Relaxed structures: I41md NbP(001) on P63/mcm Y5Si3(10-10)

10 cells of NbP(001) on 2 of Y5Si3(10-10), with [010] along [0001]; the film is strained by +1.2% and −4.4% in the plane and +1.6% along its normal. The learned potential PET-MAD placed the film on the substrate, for up to three pairs of terminations. DFT then relaxed up to 6 Å on each side of the interface, with the rest of the substrate held and the rest of the film rigid, and the same atoms of each slab alone.

The interface (50 Nb, 50 P, 24 Si and 40 Y atoms), relaxed in r2SCAN+rVV10:
164
Lattice="6.3778 0 0 0 16.8737 0 0 0 40.96" pbc="T T F"
Si 4.792 2.404 6.8
Si 1.608 6.027 6.802
Si 4.792 10.841 6.8
Si 1.608 14.464 6.802
Y 3.188 0.005 7.21
Y 3.188 8.442 7.21
Y 6.377 8.428 7.21
Y 6.377 16.865 7.21
Y 1.579 3.236 7.641
Y 4.765 5.195 7.64
Y 1.579 11.673 7.641
Y 4.765 13.632 7.64
Si 1.591 0.955 9.568
Y 4.781 2.166 9.601
Y 1.593 6.266 9.6
Si 4.777 7.477 9.567
Si 1.591 9.392 9.568
Y 4.781 10.603 9.601
Y 1.593 14.703 9.6
Si 4.777 15.914 9.567
Y 1.59 3.198 11.354
Y 4.784 5.238 11.353
Y 1.59 11.635 11.354
Y 4.784 13.675 11.353
Y 0 0 12.009
Y 3.189 0 12.009
Y 0 8.437 12.009
Y 3.189 8.437 12.009
Si 4.783 2.557 12.452
Si 1.594 5.88 12.452
Si 4.783 10.993 12.452
Si 1.594 14.317 12.452
Si 1.594 1.662 14.002
Si 4.783 6.775 14.002
Si 1.594 10.099 14.002
Si 4.783 15.212 14.002
Y 0 4.218 14.445
Y 3.189 4.218 14.445
Y 0 12.655 14.445
Y 3.189 12.655 14.445
Y 4.838 1.025 15.137
Y 1.609 7.4 15.101
Y 4.798 9.472 15.1
Y 1.649 15.848 15.137
Si 1.658 5.136 16.813
Y 4.781 6.397 16.81
Y 1.593 10.473 16.81
Si 4.848 11.736 16.812
Y 1.726 2.009 16.907
Si 4.678 3.276 16.88
Si 1.491 13.595 16.879
Y 4.915 14.863 16.907
Y 4.823 9.368 18.848
Y 1.635 7.502 18.851
Y 6.37 4.223 18.993
Y 3.184 12.649 18.992
Y 4.865 1.148 19.061
Y 1.676 15.72 19.06
Y 3.121 4.418 19.265
Y 6.313 12.45 19.262
Si 5.016 6.64 19.564
Si 1.83 10.231 19.564
Si 1.825 1.713 20.009
Si 5.015 15.151 20.009
Nb 0.36 6.664 21.652
Nb 3.532 6.696 21.698
Nb 0.343 10.166 21.696
Nb 3.549 10.199 21.651
Nb 0.325 16.87 21.705
Nb 3.513 16.865 21.705
Nb 0.344 3.272 21.819
Nb 3.541 3.253 21.841
Nb 0.351 13.608 21.842
Nb 3.533 13.589 21.82
P 1.94 8.434 22.522
P 5.129 8.428 22.523
P 1.952 4.998 22.599
P 5.132 5.03 22.614
P 1.943 11.832 22.614
P 5.142 11.863 22.599
P 1.929 1.606 22.72
P 5.127 1.586 22.672
P 1.939 15.275 22.673
P 5.118 15.256 22.72
Nb 0.352 8.433 24.531
Nb 3.541 8.427 24.531
Nb 0.34 1.67 24.619
Nb 3.547 1.671 24.614
Nb 0.355 5.057 24.575
Nb 3.544 5.057 24.581
Nb 0.355 11.802 24.581
Nb 3.544 11.803 24.575
Nb 0.358 15.189 24.614
Nb 3.529 15.19 24.62
P 1.948 6.752 25.546
P 5.138 6.753 25.546
P 1.949 10.107 25.546
P 5.136 10.108 25.546
P 1.947 3.373 25.574
P 5.136 3.376 25.575
P 1.947 13.484 25.576
P 5.136 13.487 25.574
P 1.946 16.871 25.596
P 5.135 16.862 25.595
Nb 1.947 1.681 27.457
Nb 5.136 1.681 27.457
Nb 1.947 5.055 27.457
Nb 5.136 5.055 27.457
Nb 1.947 8.43 27.457
Nb 5.136 8.43 27.457
Nb 1.947 11.805 27.457
Nb 5.136 11.805 27.457
Nb 1.947 15.179 27.457
Nb 5.136 15.179 27.457
P 0.353 3.368 28.436
P 3.542 3.368 28.436
P 0.353 6.742 28.436
P 3.542 6.742 28.436
P 0.353 10.117 28.436
P 3.542 10.117 28.436
P 0.353 13.492 28.436
P 3.542 13.492 28.436
P 0.353 16.867 28.436
P 3.542 16.867 28.436
Nb 1.947 3.36 30.354
Nb 5.136 3.36 30.354
Nb 1.947 6.734 30.354
Nb 5.136 6.734 30.354
Nb 1.947 10.109 30.354
Nb 5.136 10.109 30.354
Nb 1.947 13.484 30.354
Nb 5.136 13.484 30.354
Nb 1.947 16.859 30.354
Nb 5.136 16.859 30.354
P 0.352 1.671 31.34
P 3.541 1.671 31.34
P 0.352 5.046 31.34
P 3.541 5.046 31.34
P 0.352 8.421 31.34
P 3.541 8.421 31.34
P 0.352 11.796 31.34
P 3.541 11.796 31.34
P 0.352 15.17 31.34
P 3.541 15.17 31.34
Nb 0.351 3.357 33.267
Nb 3.54 3.357 33.267
Nb 0.351 6.732 33.267
Nb 3.54 6.732 33.267
Nb 0.351 10.107 33.267
Nb 3.54 10.107 33.267
Nb 0.351 13.482 33.267
Nb 3.54 13.482 33.267
Nb 0.351 16.856 33.267
Nb 3.54 16.856 33.267
P 1.943 1.67 34.199
P 5.132 1.67 34.199
P 1.943 5.045 34.199
P 5.132 5.045 34.199
P 1.943 8.419 34.199
P 5.132 8.419 34.199
P 1.943 11.794 34.199
P 5.132 11.794 34.199
P 1.943 15.169 34.199
P 5.132 15.169 34.199

The strained slab of I41md NbP(001) alone (50 Nb and 50 P atoms), relaxed in r2SCAN+rVV10:
100
Lattice="6.3778 0 0 0 16.8737 0 0 0 25.6" pbc="T T F"
Nb 0.429 3.363 6.546
Nb 3.62 3.363 6.547
Nb 0.43 6.739 6.547
Nb 3.618 6.738 6.547
Nb 0.43 10.112 6.547
Nb 3.619 10.114 6.547
Nb 0.43 13.488 6.547
Nb 3.618 13.487 6.547
Nb 0.43 16.863 6.547
Nb 3.619 16.863 6.547
P 2.024 1.677 7.407
P 5.213 1.676 7.407
P 2.024 5.05 7.406
P 5.213 5.051 7.406
P 2.025 8.426 7.407
P 5.213 8.426 7.406
P 2.024 11.8 7.407
P 5.214 11.8 7.406
P 2.025 15.175 7.406
P 5.213 15.175 7.406
Nb 0.431 1.676 9.352
Nb 3.62 1.676 9.352
Nb 0.431 5.051 9.352
Nb 3.62 5.051 9.352
Nb 0.431 8.426 9.352
Nb 3.62 8.426 9.352
Nb 0.431 11.8 9.352
Nb 3.62 11.8 9.352
Nb 0.431 15.175 9.352
Nb 3.62 15.175 9.352
P 2.025 3.364 10.334
P 5.214 3.364 10.334
P 2.025 6.738 10.334
P 5.214 6.738 10.334
P 2.025 10.113 10.334
P 5.214 10.113 10.334
P 2.025 13.488 10.334
P 5.214 13.488 10.334
P 2.025 16.863 10.334
P 5.214 16.863 10.334
Nb 2.026 1.676 12.224
Nb 5.215 1.676 12.224
Nb 2.026 5.051 12.224
Nb 5.215 5.051 12.224
Nb 2.026 8.426 12.224
Nb 5.215 8.426 12.224
Nb 2.026 11.801 12.224
Nb 5.215 11.801 12.224
Nb 2.026 15.175 12.224
Nb 5.215 15.175 12.224
P 0.432 3.364 13.202
P 3.621 3.364 13.202
P 0.432 6.738 13.202
P 3.621 6.738 13.202
P 0.432 10.113 13.202
P 3.621 10.113 13.202
P 0.432 13.488 13.202
P 3.621 13.488 13.202
P 0.432 16.863 13.202
P 3.621 16.863 13.202
Nb 2.026 3.356 15.121
Nb 5.215 3.356 15.121
Nb 2.026 6.73 15.121
Nb 5.215 6.73 15.121
Nb 2.026 10.105 15.121
Nb 5.215 10.105 15.121
Nb 2.026 13.48 15.121
Nb 5.215 13.48 15.121
Nb 2.026 16.855 15.121
Nb 5.215 16.855 15.121
P 0.432 1.667 16.107
P 3.621 1.667 16.107
P 0.432 5.042 16.107
P 3.621 5.042 16.107
P 0.432 8.417 16.107
P 3.621 8.417 16.107
P 0.432 11.791 16.107
P 3.621 11.791 16.107
P 0.432 15.166 16.107
P 3.621 15.166 16.107
Nb 0.431 3.353 18.034
Nb 3.62 3.353 18.034
Nb 0.431 6.728 18.034
Nb 3.62 6.728 18.034
Nb 0.431 10.103 18.034
Nb 3.62 10.103 18.034
Nb 0.431 13.478 18.034
Nb 3.62 13.478 18.034
Nb 0.431 16.852 18.034
Nb 3.62 16.852 18.034
P 2.023 1.666 18.966
P 5.212 1.666 18.966
P 2.023 5.04 18.966
P 5.212 5.04 18.966
P 2.023 8.415 18.966
P 5.212 8.415 18.966
P 2.023 11.79 18.966
P 5.212 11.79 18.966
P 2.023 15.165 18.966
P 5.212 15.165 18.966

The interface (50 Nb, 50 P, 24 Si and 40 Y atoms), relaxed in r2SCAN+rVV10:
164
Lattice="6.3778 0 0 0 16.8737 0 0 0 40.32" pbc="T T F"
Y 4.783 1.085 6.701
Y 1.597 7.353 6.699
Y 4.783 9.522 6.701
Y 1.597 15.79 6.699
Y 0.003 4.222 7.274
Y 3.196 4.218 7.268
Y 0.003 12.659 7.274
Y 3.196 12.655 7.268
Si 1.6 1.629 7.543
Si 4.782 6.803 7.549
Si 1.6 10.066 7.543
Si 4.782 15.24 7.549
Si 4.784 2.568 9.201
Si 1.601 5.871 9.202
Si 4.784 11.005 9.201
Si 1.601 14.307 9.202
Y 0.002 -0.001 9.641
Y 3.192 0.003 9.643
Y 0.002 8.436 9.641
Y 3.192 8.44 9.643
Y 1.594 3.181 10.299
Y 4.782 5.257 10.299
Y 1.594 11.618 10.299
Y 4.782 13.694 10.299
Si 1.594 0.895 12.072
Y 4.783 2.165 12.072
Y 1.594 6.272 12.072
Si 4.783 7.542 12.072
Si 1.594 9.332 12.072
Y 4.783 10.602 12.072
Y 1.594 14.709 12.072
Si 4.783 15.979 12.072
Y 1.594 3.192 13.85
Y 4.783 5.245 13.85
Y 1.594 11.628 13.85
Y 4.783 13.682 13.85
Y 0 0 14.507
Y 3.189 0 14.507
Y 0 8.437 14.507
Y 3.189 8.437 14.507
Si 4.784 11.001 14.886
Si 1.596 14.31 14.886
Si 4.752 2.551 15.019
Si 1.627 5.886 15.019
Si 1.608 1.663 16.415
Si 4.77 6.774 16.416
Si 1.595 10.045 16.476
Si 4.782 15.267 16.475
Y 0.001 12.657 16.796
Y 3.189 12.656 16.799
Y 0.001 4.219 16.959
Y 3.189 4.218 17.12
Y 4.783 9.536 17.424
Y 1.596 15.776 17.425
Y 4.77 1.047 18.109
Y 1.608 7.391 18.11
Y 1.572 1.323 19.221
Y 4.807 7.116 19.221
Y 1.589 10.924 19.194
Y 4.792 14.39 19.194
Si 4.859 4.064 19.544
Si 1.52 4.376 19.545
Si 4.784 11.348 19.545
Si 1.593 13.965 19.544
Nb 3.215 9.248 21.123
Nb 6.354 9.243 21.132
Nb 0.025 16.072 21.132
Nb 3.164 16.067 21.123
Nb 6.34 2.646 21.249
Nb 3.231 2.659 21.206
Nb 0.039 5.795 21.249
Nb 3.148 5.782 21.207
Nb 0.001 12.657 21.339
Nb 3.19 12.657 21.335
P 4.777 0.876 22.049
P 1.603 7.566 22.049
P 1.603 0.882 22.056
P 4.777 7.559 22.056
P 1.596 10.894 22.123
P 4.784 14.421 22.123
P 4.784 10.916 22.177
P 1.596 14.398 22.177
P 1.603 4.189 22.271
P 4.777 4.252 22.271
Nb 0.003 0.854 24.035
Nb 3.188 0.854 24.037
Nb 3.192 7.588 24.038
Nb 6.376 7.588 24.035
Nb 0.014 10.957 24.081
Nb 3.177 10.958 24.082
Nb 3.203 14.358 24.081
Nb 6.366 14.358 24.081
Nb 0.001 4.221 24.155
Nb 3.19 4.221 24.162
P 1.595 9.263 25.049
P 4.784 9.272 25.048
P 1.595 16.044 25.048
P 4.784 16.052 25.049
P 1.594 2.508 25.077
P 4.785 2.51 25.075
P 1.595 5.932 25.075
P 4.785 5.934 25.077
P 1.595 12.663 25.059
P 4.784 12.653 25.059
Nb 1.595 0.846 26.954
Nb 4.784 0.846 26.954
Nb 1.595 4.221 26.954
Nb 4.784 4.221 26.954
Nb 1.595 7.596 26.954
Nb 4.784 7.596 26.954
Nb 1.595 10.97 26.954
Nb 4.784 10.97 26.954
Nb 1.595 14.345 26.954
Nb 4.784 14.345 26.954
P 0.001 2.533 27.933
P 3.19 2.533 27.933
P 0.001 5.908 27.933
P 3.19 5.908 27.933
P 0.001 9.283 27.933
P 3.19 9.283 27.933
P 0.001 12.658 27.933
P 3.19 12.658 27.933
P 0.001 16.032 27.933
P 3.19 16.032 27.933
Nb 1.596 2.525 29.851
Nb 4.785 2.525 29.851
Nb 1.596 5.9 29.851
Nb 4.785 5.9 29.851
Nb 1.596 9.275 29.851
Nb 4.785 9.275 29.851
Nb 1.596 12.65 29.851
Nb 4.785 12.65 29.851
Nb 1.596 16.024 29.851
Nb 4.785 16.024 29.851
P 0.001 0.837 30.837
P 3.19 0.837 30.837
P 0.001 4.212 30.837
P 3.19 4.212 30.837
P 0.001 7.587 30.837
P 3.19 7.587 30.837
P 0.001 10.961 30.837
P 3.19 10.961 30.837
P 0.001 14.336 30.837
P 3.19 14.336 30.837
Nb 0 2.523 32.764
Nb 3.189 2.523 32.764
Nb 0 5.898 32.764
Nb 3.189 5.898 32.764
Nb 0 9.273 32.764
Nb 3.189 9.273 32.764
Nb 0 12.648 32.764
Nb 3.189 12.648 32.764
Nb 0 16.022 32.764
Nb 3.189 16.022 32.764
P 1.592 0.836 33.696
P 4.781 0.836 33.696
P 1.592 4.21 33.696
P 4.781 4.21 33.696
P 1.592 7.585 33.696
P 4.781 7.585 33.696
P 1.592 10.96 33.696
P 4.781 10.96 33.696
P 1.592 14.335 33.696
P 4.781 14.335 33.696

The interface (50 Nb, 50 P, 24 Si and 40 Y atoms), relaxed in r2SCAN+rVV10:
164
Lattice="6.3778 0 0 0 16.8737 0 0 0 40.32" pbc="T T F"
Y 1.583 2.402 6.531
Y 4.789 6.036 6.534
Y 1.583 10.839 6.531
Y 4.789 14.473 6.534
Si 4.778 3.218 6.724
Si 1.592 5.213 6.729
Si 4.778 11.655 6.724
Si 1.592 13.65 6.729
Y 4.781 1.034 8.367
Y 1.592 7.401 8.368
Y 4.781 9.471 8.367
Y 1.592 15.837 8.368
Y 0.001 4.215 9.065
Y 3.19 4.219 9.063
Y 0.001 12.652 9.065
Y 3.19 12.656 9.063
Si 1.6 1.646 9.352
Si 4.784 6.79 9.355
Si 1.6 10.083 9.352
Si 4.784 15.227 9.355
Si 4.783 2.544 11.025
Si 1.594 5.892 11.027
Si 4.783 10.981 11.025
Si 1.594 14.329 11.027
Y 0 0 11.444
Y 3.189 0 11.444
Y 0 8.437 11.444
Y 3.189 8.437 11.444
Y 1.594 3.192 12.101
Y 4.783 5.245 12.101
Y 1.594 11.628 12.101
Y 4.783 13.682 12.101
Si 1.594 0.895 13.88
Y 4.783 2.165 13.88
Y 1.594 6.272 13.88
Si 4.783 7.542 13.88
Si 1.594 9.332 13.88
Y 4.783 10.602 13.88
Y 1.594 14.709 13.88
Si 4.783 15.979 13.88
Y 1.708 3.233 15.671
Y 4.968 5.217 15.708
Y 1.778 11.657 15.709
Y 4.897 13.642 15.672
Y 6.352 0.193 16.213
Y 3.163 16.683 16.213
Y 3.185 8.157 16.309
Y 6.374 8.717 16.308
Si 4.587 2.511 16.776
Si 1.314 5.878 16.759
Si 4.504 10.997 16.758
Si 1.399 14.364 16.776
Si 1.877 1.688 18.167
Si 5.065 15.19 18.167
Y 3.198 4.268 18.824
Y 0.009 12.611 18.824
Y 0.034 3.525 19.072
Y 3.223 13.353 19.073
Y 4.307 0.747 19.199
Y 0.179 6.942 19.223
Y 3.367 9.937 19.223
Y 1.119 16.131 19.198
Si 3.438 6.985 19.811
Si 0.249 9.894 19.812
Nb 1.831 1.742 21.196
Nb 5.02 15.138 21.197
Nb 1.828 5.211 21.396
Nb 4.944 5.177 21.388
Nb 1.755 11.703 21.389
Nb 5.017 11.669 21.396
Nb 5.013 1.781 21.521
Nb 1.802 8.432 21.524
Nb 4.991 8.447 21.524
Nb 1.824 15.099 21.521
P 3.427 0.01 22.154
P 0.261 3.473 22.174
P 3.349 3.459 22.214
P 0.16 13.421 22.215
P 3.449 13.406 22.175
P 0.238 16.87 22.154
P 0.197 6.769 22.361
P 3.405 6.789 22.434
P 0.216 10.091 22.434
P 3.385 10.111 22.361
Nb 1.812 0.001 24.175
Nb 5.001 0.005 24.175
Nb 1.806 3.388 24.204
Nb 4.997 3.383 24.182
Nb 1.808 13.497 24.183
Nb 4.995 13.492 24.204
Nb 1.788 6.755 24.302
Nb 5.008 6.755 24.305
Nb 1.819 10.124 24.305
Nb 4.977 10.124 24.302
P 0.216 1.687 25.186
P 3.405 1.686 25.188
P 0.209 5.038 25.224
P 3.403 5.047 25.227
P 0.214 11.833 25.228
P 3.398 11.842 25.224
P 0.216 15.194 25.188
P 3.405 15.193 25.186
P 0.21 8.448 25.26
P 3.399 8.432 25.26
Nb 0.213 0.003 27.11
Nb 3.402 0.003 27.11
Nb 0.213 3.378 27.11
Nb 3.402 3.378 27.11
Nb 0.213 6.753 27.11
Nb 3.402 6.753 27.11
Nb 0.213 10.127 27.11
Nb 3.402 10.127 27.11
Nb 0.213 13.502 27.11
Nb 3.402 13.502 27.11
P 1.808 1.69 28.089
P 4.997 1.69 28.089
P 1.808 5.065 28.089
P 4.997 5.065 28.089
P 1.808 8.44 28.089
P 4.997 8.44 28.089
P 1.808 11.815 28.089
P 4.997 11.815 28.089
P 1.808 15.189 28.089
P 4.997 15.189 28.089
Nb 0.213 1.682 30.008
Nb 3.402 1.682 30.008
Nb 0.213 5.057 30.008
Nb 3.402 5.057 30.008
Nb 0.213 8.432 30.008
Nb 3.402 8.432 30.008
Nb 0.213 11.806 30.008
Nb 3.402 11.806 30.008
Nb 0.213 15.181 30.008
Nb 3.402 15.181 30.008
P 1.808 3.369 30.993
P 4.997 3.369 30.993
P 1.808 6.744 30.993
P 4.997 6.744 30.993
P 1.808 10.118 30.993
P 4.997 10.118 30.993
P 1.808 13.493 30.993
P 4.997 13.493 30.993
P 1.808 16.868 30.993
P 4.997 16.868 30.993
Nb 1.807 1.68 32.92
Nb 4.995 1.68 32.92
Nb 1.807 5.055 32.92
Nb 4.995 5.055 32.92
Nb 1.807 8.43 32.92
Nb 4.995 8.43 32.92
Nb 1.807 11.804 32.92
Nb 4.995 11.804 32.92
Nb 1.807 15.179 32.92
Nb 4.995 15.179 32.92
P 0.21 3.367 33.852
P 3.399 3.367 33.852
P 0.21 6.742 33.852
P 3.399 6.742 33.852
P 0.21 10.117 33.852
P 3.399 10.117 33.852
P 0.21 13.491 33.852
P 3.399 13.491 33.852
P 0.21 16.866 33.852
P 3.399 16.866 33.852
